Relaxed surfaces of Ga5In3O12 (Cm)

Miller indices refer to the conventional cell with roughly a = 12.7 Å, b = 3.2 Å, c = 11.8 Å, beta = 102.7°. A slab's termination, or an adsorbate's site, needn't be the most stable one. Unless it was free, the lattice is the bulk crystal's, which may come from another functional.

A (100) slab (10 Ga, 6 In and 24 O atoms), relaxed in r2SCAN with the first 16 atoms held:
40
Lattice="3.1769 0 0 0 11.9677 0 0 0 24.9601" pbc="T T F"
Ga 0 1.543 10.531
Ga 0 7.397 10.598
Ga 1.588 4.559 11.322
In 1.588 10.525 11.303
O 0 5.721 11.353
O 0 11.899 11.396
O 0 3.164 11.469
O 0 9 11.547
O 1.588 4.387 13.413
O 1.588 10.295 13.51
O 1.588 1.502 13.559
In 0 2.872 13.66
O 1.588 7.422 13.671
In 0 8.798 13.756
Ga 1.588 11.891 14.463
Ga 1.588 5.851 14.594
O 0 0.121 7.21
O 0 8.847 7.22
O 0 2.918 7.32
O 0 6.065 7.386
In 1.588 1.512 7.488
In 1.588 7.47 7.545
Ga 0 10.47 8.122
Ga 0 4.473 8.336
O 1.588 10.454 9.113
O 1.588 4.454 9.339
O 1.588 1.536 9.596
O 1.588 7.505 9.664
O 0 11.816 15.413
O 0 5.77 15.53
O 0 2.891 15.859
O 0 8.844 15.935
Ga 1.588 2.898 16.857
Ga 1.588 8.789 16.92
Ga 0 5.82 17.426
In 0 11.821 17.532
O 1.588 4.586 17.67
O 1.588 7.065 17.654
O 1.588 1.268 17.76
O 1.588 10.421 17.825

A (010) slab (35 Ga, 21 In and 84 O atoms), relaxed in r2SCAN:
140
Lattice="11.9677 0 0 2.7603 12.4853 0 0 0 23.8706" pbc="T T F"
O 5.775 1.916 6.998
O 11.68 2.07 6.981
O 2.926 2.461 6.987
O 5.871 9.979 6.976
O 2.979 10.545 6.963
O 2.969 6.512 7.139
O 8.826 2.562 7.187
In 2.93 4.531 7.238
O 5.836 5.934 7.168
O 11.858 6.132 7.177
In 5.788 7.91 7.226
O 11.733 10.18 7.227
O 8.862 6.152 7.285
In 11.789 8.106 7.285
O 9.138 10.412 7.282
Ga 7.377 1.517 7.507
Ga 1.343 1.742 7.456
Ga 13.347 10.91 7.521
Ga 8.792 4.399 7.645
Ga 7.445 10.597 7.601
In 4.306 10.654 8.534
In 4.439 1.796 8.55
In 10.442 1.94 8.614
O 7.662 0.152 8.727
O 1.632 0.358 8.66
O 1.401 4.145 8.697
Ga 11.816 5.167 8.716
Ga 8.853 7.255 8.74
Ga 2.837 7.402 8.726
O 7.335 8.334 8.688
Ga 10.249 10.59 8.749
O 7.138 12.084 8.686
O 13.159 12.27 8.742
O 4.346 4.066 8.795
Ga 5.9 5.093 8.778
O 4.409 8.407 8.78
O 10.34 8.402 8.837
O 13.291 8.434 8.759
O 10.223 4.164 8.922
O 7.497 4.188 8.996
O 5.834 1.806 10.246
O 2.929 10.616 10.241
O 11.809 1.981 10.281
O 3.054 2.106 10.3
O 8.975 2.205 10.349
In 2.786 4.293 10.339
O 2.87 6.436 10.341
In 5.945 8.203 10.341
O 5.727 10.374 10.301
O 11.593 10.431 10.329
Ga 1.456 1.137 10.351
Ga 7.491 1.05 10.374
O 5.819 6.079 10.365
O 11.83 6.09 10.361
O 8.888 6.309 10.386
In 11.893 8.232 10.363
O 9.033 10.61 10.353
Ga 7.339 11.343 10.376
Ga 13.232 11.368 10.367
Ga 8.782 4.307 10.458
O 7.592 0.058 11.935
O 1.552 0.211 11.935
In 4.569 1.921 11.935
In 10.505 1.969 11.935
O 4.339 4.101 11.935
O 1.412 4.162 11.935
O 7.549 4.238 11.935
O 10.173 4.173 11.935
Ga 5.918 5.111 11.935
Ga 11.809 5.116 11.935
Ga 8.874 7.342 11.935
Ga 2.855 7.39 11.935
O 7.322 8.314 11.935
O 4.427 8.389 11.935
O 13.286 8.393 11.935
O 10.361 8.503 11.935
In 4.187 10.57 11.935
Ga 10.167 10.571 11.935
O 7.187 12.28 11.935
O 13.184 12.317 11.935
Ga 8.782 4.307 13.412
Ga 1.456 1.137 13.52
Ga 7.491 1.05 13.497
O 8.975 2.205 13.521
In 2.786 4.293 13.532
O 5.819 6.079 13.506
O 11.83 6.09 13.51
O 8.888 6.309 13.485
O 2.87 6.436 13.529
In 5.945 8.203 13.529
In 11.893 8.232 13.507
O 11.593 10.431 13.542
O 9.033 10.61 13.517
Ga 7.339 11.343 13.495
Ga 13.232 11.368 13.503
O 5.834 1.806 13.625
O 11.809 1.981 13.59
O 3.054 2.106 13.57
O 5.727 10.374 13.569
O 2.929 10.616 13.63
O 7.497 4.188 14.874
O 10.223 4.164 14.949
O 10.34 8.402 15.033
O 7.662 0.152 15.144
O 4.346 4.066 15.076
Ga 5.9 5.093 15.093
Ga 8.853 7.255 15.131
Ga 2.837 7.402 15.145
O 4.409 8.407 15.091
O 13.291 8.434 15.112
Ga 10.249 10.59 15.122
O 13.159 12.27 15.128
O 1.632 0.358 15.211
O 1.401 4.145 15.174
Ga 11.816 5.167 15.155
O 7.335 8.334 15.183
O 7.138 12.084 15.185
In 4.439 1.796 15.32
In 10.442 1.94 15.256
In 4.306 10.654 15.336
Ga 8.792 4.399 16.226
Ga 7.445 10.597 16.27
Ga 13.347 10.91 16.35
Ga 7.377 1.517 16.364
Ga 1.343 1.742 16.415
In 2.93 4.531 16.632
O 8.862 6.152 16.586
In 5.788 7.91 16.645
In 11.789 8.106 16.586
O 11.733 10.18 16.643
O 9.138 10.412 16.589
O 8.826 2.562 16.684
O 5.836 5.934 16.703
O 11.858 6.132 16.694
O 2.969 6.512 16.732
O 5.775 1.916 16.873
O 11.68 2.07 16.89
O 2.926 2.461 16.883
O 5.871 9.979 16.895
O 2.979 10.545 16.907

A (40-1) slab (20 Ga, 12 In and 48 O atoms), relaxed in r2SCAN with the first 40 atoms held:
80
Lattice="3.1769 0 0 1.5884 23.4033 0 0 0 29.3026" pbc="T T F"
O 1.588 15.793 11.769
O 1.588 0.337 11.867
O 3.177 8.1 11.929
In 1.588 9.635 12.1
Ga 3.177 12.719 12.152
In 3.177 1.631 12.33
Ga 3.177 21.978 12.318
O 1.588 3.157 12.496
O 3.177 10.935 12.556
O 1.588 18.691 12.888
O 1.588 21.645 13.215
O 3.177 14.031 13.489
O 1.588 6.012 13.555
Ga 1.588 15.415 13.719
Ga 3.177 18.342 13.778
Ga 1.588 4.253 14.026
In 3.177 7.316 14.003
O 3.177 16.526 14.059
O 1.588 8.825 14.166
O 3.177 1.13 14.414
O 3.177 3.924 14.961
O 1.588 11.871 15.06
O 3.177 19.634 15.121
Ga 1.588 0.85 15.344
In 1.588 21.169 15.292
Ga 1.588 10.108 15.51
In 3.177 13.165 15.522
O 1.588 14.691 15.688
O 3.177 22.469 15.748
O 3.177 6.822 16.081
O 3.177 9.776 16.407
O 1.588 2.161 16.681
O 1.588 17.547 16.747
Ga 3.177 3.546 16.911
Ga 1.588 6.473 16.97
Ga 1.588 15.787 17.218
In 3.177 18.85 17.195
O 1.588 4.657 17.252
O 1.588 20.359 17.358
O 3.177 12.664 17.606
O 3.177 6.469 7.355
In 1.588 7.868 7.689
O 3.177 9.258 7.665
O 1.588 4.027 8.403
Ga 3.177 4.927 8.357
O 3.177 12.319 8.574
Ga 3.177 10.534 9.03
In 1.588 13.583 9.224
O 3.177 14.967 9.416
O 1.588 7.311 9.716
O 1.588 10.195 9.962
O 3.177 5.067 10.348
O 3.177 17.95 10.348
O 3.177 2.513 10.355
Ga 1.588 3.515 10.401
Ga 3.177 6.884 10.568
Ga 3.177 16.17 10.832
In 1.588 19.283 10.858
O 3.177 20.669 10.98
O 1.588 12.953 11.242
O 3.177 15.469 18.108
O 1.588 7.781 18.32
In 3.177 9.172 18.432
Ga 1.588 12.294 18.545
Ga 1.588 21.579 18.732
O 3.177 2.903 18.775
In 1.588 1.643 18.866
O 0 0.002 19.029
O 1.588 10.508 18.995
O 3.177 18.25 19.309
O 3.177 21.143 19.571
O 1.588 13.663 19.821
Ga 3.177 14.883 19.913
Ga 1.588 17.836 20.21
O 1.588 16.017 20.494
Ga 3.177 0.067 21.061
O 1.588 0.973 21.086
O 1.588 19.089 21.597
In 3.177 20.479 21.578
O 1.588 21.865 21.953

A (20-1) slab (10 Ga, 6 In and 24 O atoms), relaxed in r2SCAN with the first 12 atoms held:
40
Lattice="3.1769 0 0 1.5884 12.291 0 0 0 26.8866" pbc="T T F"
O 1.588 1.739 11.487
O 3.177 6.66 12.223
In 1.588 8.098 12.787
O 1.588 11.574 12.813
Ga 1.588 2.4 13.248
O 1.588 4.222 13.251
O 3.177 9.235 13.565
Ga 3.177 11.062 13.638
In 3.177 5.364 14.023
O 3.177 1.84 14.067
O 1.588 6.779 14.571
O 3.177 11.982 15.27
O 3.177 6.169 7.348
O 1.588 3.565 7.79
Ga 3.177 4.443 7.963
In 1.588 7.429 8.028
O 3.177 8.757 8.395
O 3.177 1.626 9.25
Ga 1.588 2.599 9.598
O 3.177 4.081 9.94
O 1.588 6.373 9.856
Ga 3.177 9.598 10.055
O 3.177 11.39 10.167
Ga 3.177 5.795 10.603
In 3.177 0.264 10.879
O 1.588 9.023 10.864
Ga 3.177 0.993 15.866
O 3.177 4.441 15.951
Ga 1.588 7.652 16.202
O 1.588 2.018 16.391
Ga 1.588 3.79 16.691
O 3.177 7.088 16.953
O 1.588 9.36 16.957
In 3.177 10.962 17.24
O 1.588 12.226 17.486
O 1.588 4.594 18.374
In 3.177 5.922 18.728
Ga 1.588 8.916 18.946
O 3.177 9.795 19.198
O 1.588 7.161 19.45
